CsKCa2Sb2 (Pmmm)

CsKCa2Sb2 was built from CsKCa2P2 (Pmmm; itself a randomly generated crystal) by replacing P by Sb.

Method
The geometry is from PBEsol (VASP, 450 eV cutoff) under symmetry constraints. Values from the machine-learned potential PET-MAD-S 1.6 follow a separate relaxation.

Computing times, on virtual CPUs of a shared server
Method | k-points | One run
PBEsol (VASP) | 9×6×5 | 4.1 min on 1 CPU
SCAN (VASP) | 9×6×5 | 9.3 min on 2 CPUs
PET-MAD-S 1.6 | n/a | under 1 s on 1 CPU
One run is the wall time to compute the 6-atom cell from scratch, at fixed geometry with those k-points, plus any analysis of its bands, orbitals and charges, which differs between methods.

A machine-learned potential finds that this structure, once disturbed, distorts and gains at least 246 meV per atom. The density of states is a broadened average over interpolated bands, and can be 20% or more from the value at the Fermi level itself.

Structure
{"space_group": "Pmmm (No. 47)", "abc_angstrom": [4.289, 6.789, 9.097], "angles": [90, 90, 90], "sites": [["Sb", "1a", 0, 0, 0], ["Sb", "1c", 0, 0, 0.5], ["K", "1e", 0, 0.5, 0], ["Ca", "2s", 0.5, 0, 0.2465], ["Cs", "1h", 0.5, 0.5, 0.5]]}

Properties
Property | PBEsol | PET-MAD-S 1.6
Formation energy (eV/atom) | −0.557 | −0.700
Volume per atom (Å³) | 44.16 | 45.68
Bulk modulus (GPa) | n/a | 20
Density of states at E_F (states/eV per atom) | 0.29 | n/a
Highest phonon at Γ (cm⁻¹) | n/a | 180

It has no band gap in PBEsol, and the states at the Fermi level are mainly Sb p.

Stability
At 0 K, local-orbital LDA in the program CP2K finds a vibration that is very soft or unstable.